Relaxed structures: I41md TaP(101) on Fm-3m Au(111)

4 cells of TaP(101) on 11 of Au(111), with [13-1] along [2-31]; the film is strained by +3.5% and −0.9% in the plane and −0.8% along its normal. The learned potential PET-MAD placed the film on the substrate, for up to three pairs of terminations. DFT then relaxed up to 6 Å on each side of the interface, with the rest of the substrate held and the rest of the film rigid, and the same atoms of each slab alone.

The interface (55 Au, 32 P and 32 Ta atoms), relaxed in r2SCAN+rVV10:
119
Lattice="-1.4537 7.5535 0 -10.1757 -2.5178 0 0 0 38.4" pbc="T T F"
Au -10.174 -0.842 7.602
Au -7.267 -0.842 7.602
Au -4.36 -0.842 7.602
Au -8.721 1.676 7.602
Au -5.813 1.676 7.602
Au -2.906 1.676 7.602
Au -10.174 4.194 7.602
Au -7.267 4.194 7.602
Au -4.36 4.194 7.602
Au -1.452 4.194 7.602
Au -2.906 6.712 7.602
Au -8.722 -0.004 10.03
Au -5.814 -0.004 10.03
Au -2.907 -0.004 10.03
Au -10.176 2.514 10.03
Au -7.268 2.514 10.03
Au -4.361 2.514 10.03
Au -1.454 2.514 10.03
Au -8.722 5.032 10.03
Au -5.814 5.032 10.03
Au -2.907 5.032 10.03
Au -1.454 7.549 10.03
Au -8.722 -1.679 12.401
Au -10.176 0.839 12.401
Au -7.268 0.839 12.401
Au -4.361 0.839 12.401
Au -1.454 0.839 12.401
Au -8.722 3.357 12.401
Au -5.815 3.357 12.401
Au -2.907 3.357 12.401
Au -7.268 5.875 12.401
Au -4.361 5.875 12.401
Au -1.454 5.875 12.401
Au -10.156 -0.802 14.704
Au -4.368 -0.837 14.685
Au -8.698 1.725 14.677
Au -2.909 1.656 14.738
Au -7.27 4.211 14.684
Au -2.849 6.628 14.715
Au -5.763 1.678 14.842
Au -4.286 4.131 14.848
Au -10.123 4.285 14.763
Au -1.416 4.241 14.904
Au -7.201 -0.805 14.966
Au -2.825 -0.171 16.939
Au -5.9 5.095 16.925
Au -8.903 0.248 17.016
Au -7.266 2.615 17.018
Au -10.082 -2.413 17.059
Au -1.624 2.43 17.089
Au -10.032 2.879 17.206
Au -5.565 0.316 17.485
Au -4.261 2.734 17.709
Au -8.708 5.612 17.719
Au -2.465 4.956 17.835
P -8.237 1.163 19.134
P -0.337 1.204 19.139
P -6.112 3.748 19.089
P -4.004 6.295 19.152
Ta -10.686 1.139 19.508
Ta -2.818 1.138 19.538
Ta -6.481 6.134 19.547
Ta -8.572 3.579 19.564
Ta -8.268 -1.013 20.289
Ta -6.069 1.541 20.271
Ta -3.944 4.092 20.327
Ta -1.772 6.589 20.31
P -4.25 0.163 21.322
P -10.073 2.691 21.327
P -2.052 2.709 21.288
P -7.885 5.178 21.344
P -9.724 -1.913 22.14
P -7.538 0.587 22.117
P -5.365 3.11 22.139
P -3.185 5.648 22.153
Ta -10.075 0.526 22.622
Ta -2.079 0.532 22.619
Ta -7.891 3.025 22.63
Ta -5.71 5.549 22.624
Ta -7.551 -1.562 23.436
Ta -5.371 0.955 23.429
Ta -11.184 3.474 23.436
Ta -3.186 3.473 23.425
P -3.521 -0.45 24.486
P -9.335 2.068 24.486
P -1.34 2.068 24.486
P -7.155 4.585 24.486
P -6.812 -0.005 25.293
P -4.631 2.512 25.293
P -10.446 5.03 25.293
P -2.451 5.03 25.293
Ta -9.33 -0.09 25.772
Ta -1.335 -0.09 25.772
Ta -7.15 2.428 25.772
Ta -4.969 4.946 25.772
Ta -4.647 0.371 26.605
Ta -10.461 2.889 26.605
Ta -2.466 2.889 26.605
Ta -8.281 5.407 26.605
P -8.583 1.458 27.576
P -0.588 1.458 27.576
P -6.403 3.976 27.576
P -4.222 6.494 27.576
P -6.081 -0.601 28.532
P -3.901 1.917 28.532
P -9.715 4.435 28.532
P -1.72 4.435 28.532
Ta -8.646 -0.645 28.978
Ta -6.465 1.873 28.978
Ta -4.285 4.391 28.978
Ta -2.104 6.909 28.978
Ta -3.801 -0.327 29.594
Ta -9.616 2.191 29.594
Ta -1.62 2.191 29.594
Ta -7.435 4.709 29.594
P -10.137 -1.528 30.817
P -7.957 0.989 30.817
P -5.776 3.507 30.817
P -3.596 6.025 30.817

The strained slab of I41md TaP(101) alone (32 P and 32 Ta atoms), relaxed in r2SCAN+rVV10:
64
Lattice="-1.4537 7.5535 0 -10.1757 -2.5178 0 0 0 25.6" pbc="T T F"
P -8.223 1.173 6.901
P -0.228 1.173 6.901
P -6.043 3.691 6.901
P -3.861 6.209 6.901
Ta -10.638 1.03 7.513
Ta -2.643 1.03 7.513
Ta -8.458 3.548 7.513
Ta -6.277 6.066 7.513
Ta -8.253 -0.969 8.184
Ta -6.072 1.549 8.184
Ta -3.892 4.067 8.184
Ta -1.711 6.585 8.184
P -4.211 0.172 9.223
P -10.025 2.69 9.223
P -2.03 2.69 9.223
P -7.845 5.208 9.223
P -9.68 -1.927 10.031
P -7.499 0.59 10.03
P -5.319 3.108 10.03
P -3.138 5.626 10.03
Ta -10.034 0.518 10.523
Ta -2.038 0.518 10.523
Ta -7.853 3.035 10.523
Ta -5.673 5.553 10.523
Ta -7.507 -1.569 11.334
Ta -5.327 0.948 11.334
Ta -11.142 3.466 11.334
Ta -3.146 3.466 11.334
P -3.483 -0.453 12.39
P -9.297 2.065 12.39
P -1.302 2.065 12.39
P -7.117 4.583 12.39
P -6.774 -0.008 13.197
P -4.593 2.51 13.197
P -10.408 5.027 13.197
P -2.413 5.027 13.197
Ta -9.292 -0.093 13.676
Ta -1.297 -0.093 13.676
Ta -7.112 2.425 13.676
Ta -4.931 4.943 13.676
Ta -4.609 0.368 14.509
Ta -10.423 2.886 14.509
Ta -2.428 2.886 14.509
Ta -8.243 5.404 14.509
P -8.545 1.456 15.48
P -0.55 1.456 15.48
P -6.365 3.974 15.48
P -4.184 6.491 15.48
P -6.043 -0.603 16.436
P -3.863 1.915 16.436
P -9.677 4.432 16.436
P -1.682 4.432 16.436
Ta -8.608 -0.648 16.882
Ta -6.428 1.87 16.882
Ta -4.247 4.388 16.882
Ta -2.066 6.906 16.882
Ta -3.763 -0.329 17.498
Ta -9.578 2.188 17.498
Ta -1.583 2.188 17.498
Ta -7.397 4.706 17.498
P -10.099 -1.531 18.721
P -7.919 0.987 18.721
P -5.738 3.504 18.721
P -3.558 6.022 18.721

The interface (55 Au, 32 P and 32 Ta atoms), relaxed in r2SCAN+rVV10:
119
Lattice="-1.4537 7.5535 0 -10.1757 -2.5178 0 0 0 35.84" pbc="T T F"
Au -10.174 -0.842 6.527
Au -7.267 -0.842 6.527
Au -4.36 -0.842 6.527
Au -8.721 1.676 6.527
Au -5.813 1.676 6.527
Au -2.906 1.676 6.527
Au -10.174 4.194 6.527
Au -7.267 4.194 6.527
Au -4.36 4.194 6.527
Au -1.452 4.194 6.527
Au -2.906 6.712 6.527
Au -8.722 -0.004 8.955
Au -5.814 -0.004 8.955
Au -2.907 -0.004 8.955
Au -10.176 2.514 8.955
Au -7.268 2.514 8.955
Au -4.361 2.514 8.955
Au -1.454 2.514 8.955
Au -8.722 5.032 8.955
Au -5.814 5.032 8.955
Au -2.907 5.032 8.955
Au -1.454 7.549 8.955
Au -8.722 -1.679 11.326
Au -10.176 0.839 11.326
Au -7.268 0.839 11.326
Au -4.361 0.839 11.326
Au -1.454 0.839 11.326
Au -8.722 3.357 11.326
Au -5.815 3.357 11.326
Au -2.907 3.357 11.326
Au -7.268 5.875 11.326
Au -4.361 5.875 11.326
Au -1.454 5.875 11.326
Au -7.325 -0.813 13.598
Au -5.856 1.722 13.605
Au -2.87 1.682 13.637
Au -4.353 -0.846 13.669
Au -10.206 4.203 13.709
Au -4.365 4.245 13.665
Au -1.404 4.195 13.686
Au -2.901 6.755 13.693
Au -10.168 -0.834 13.787
Au -8.72 1.724 13.812
Au -7.236 4.224 13.774
Au -5.933 0.082 15.83
Au -4.427 2.538 15.852
Au -8.742 5.203 15.936
Au -2.915 5.12 15.966
Au -3.044 -0.025 16.091
Au -1.58 2.561 16.117
Au -8.895 0.099 16.219
Au -7.288 2.587 16.238
Au -10.159 2.696 16.177
Au -0.223 0.137 16.297
Au -5.755 5.018 16.345
P -1.587 4.409 17.937
P -3.729 1.895 18.006
P -9.581 4.472 18.011
P -5.925 -0.536 18.068
P -1.175 -0.158 18.627
P -9.172 -0.14 18.645
P -7.036 2.367 18.665
P -4.875 4.864 18.666
Ta -3.707 -0.26 19.211
Ta -9.552 2.282 19.19
Ta -1.532 2.267 19.194
Ta -7.365 4.804 19.206
Ta -9.255 -2.265 20.001
Ta -7.097 0.259 20.028
Ta -4.901 2.754 19.99
Ta -2.702 5.272 19.956
P -5.228 -1.162 21.047
P -3.037 1.355 21.038
P -8.865 3.866 21.044
P -0.864 3.87 21.035
P -4.156 4.323 21.845
P -8.527 -0.717 21.874
P -6.341 1.812 21.869
P -1.98 6.831 21.852
Ta -8.87 1.72 22.347
Ta -0.872 1.717 22.345
Ta -6.688 4.241 22.345
Ta -4.504 6.754 22.342
Ta -6.349 -0.363 23.16
Ta -4.169 2.155 23.16
Ta -9.984 4.673 23.16
Ta -1.988 4.673 23.16
P -10.308 0.75 24.204
P -2.313 0.75 24.204
P -8.127 3.268 24.204
P -5.947 5.785 24.204
P -7.742 -1.367 25.018
P -5.562 1.151 25.018
P -3.381 3.669 25.018
P -1.201 6.187 25.018
Ta -10.276 -1.436 25.447
Ta -8.095 1.082 25.447
Ta -5.915 3.599 25.447
Ta -3.734 6.117 25.447
Ta -5.598 -0.964 26.366
Ta -3.417 1.554 26.366
Ta -9.232 4.072 26.366
Ta -1.237 4.072 26.366
P -9.526 0.105 27.222
P -1.53 0.105 27.222
P -7.345 2.623 27.222
P -5.165 5.141 27.222
P -4.852 0.577 28.366
P -10.667 3.095 28.366
P -2.672 3.095 28.366
P -8.487 5.613 28.366
Ta -9.669 -1.944 28.598
Ta -7.489 0.574 28.598
Ta -5.308 3.092 28.598
Ta -3.128 5.61 28.598
Ta -10.436 0.74 29.285
Ta -2.441 0.74 29.285
Ta -8.256 3.258 29.285
Ta -6.075 5.776 29.285

The strained slab of I41md TaP(101) alone (32 P and 32 Ta atoms), relaxed in r2SCAN+rVV10:
64
Lattice="-1.4537 7.5535 0 -10.1757 -2.5178 0 0 0 25.6" pbc="T T F"
P -5.975 -0.514 7.132
P -3.795 2.004 7.132
P -9.609 4.521 7.132
P -1.614 4.521 7.132
P -9.266 -0.082 7.856
P -1.27 -0.082 7.856
P -7.085 2.435 7.856
P -4.905 4.953 7.856
Ta -3.786 -0.177 8.371
Ta -9.601 2.341 8.371
Ta -1.606 2.341 8.371
Ta -7.42 4.859 8.371
Ta -9.293 -2.24 9.109
Ta -7.113 0.278 9.109
Ta -4.932 2.796 9.109
Ta -2.752 5.314 9.109
P -5.261 -1.135 10.232
P -3.08 1.383 10.232
P -8.895 3.901 10.232
P -0.9 3.901 10.232
P -8.541 -0.698 11.041
P -6.36 1.82 11.041
P -4.18 4.338 11.041
P -1.999 6.856 11.041
Ta -8.893 1.745 11.55
Ta -0.897 1.745 11.55
Ta -6.712 4.263 11.55
Ta -4.532 6.781 11.55
Ta -6.38 -0.331 12.36
Ta -4.199 2.186 12.36
Ta -10.014 4.704 12.36
Ta -2.019 4.704 12.36
P -10.338 0.781 13.403
P -2.343 0.781 13.403
P -8.158 3.299 13.403
P -5.977 5.817 13.403
P -7.773 -1.335 14.217
P -5.592 1.183 14.217
P -3.412 3.7 14.217
P -1.231 6.218 14.217
Ta -10.306 -1.405 14.646
Ta -8.126 1.113 14.646
Ta -5.945 3.631 14.646
Ta -3.765 6.149 14.646
Ta -5.628 -0.933 15.565
Ta -3.448 1.585 15.565
Ta -9.262 4.103 15.565
Ta -1.267 4.103 15.565
P -9.556 0.137 16.422
P -1.561 0.137 16.422
P -7.375 2.655 16.422
P -5.195 5.173 16.422
P -4.883 0.609 17.566
P -10.697 3.127 17.566
P -2.702 3.127 17.566
P -8.517 5.645 17.566
Ta -9.7 -1.912 17.797
Ta -7.519 0.605 17.797
Ta -5.339 3.123 17.797
Ta -3.158 5.641 17.797
Ta -10.466 0.771 18.484
Ta -2.471 0.771 18.484
Ta -8.286 3.289 18.484
Ta -6.105 5.807 18.484
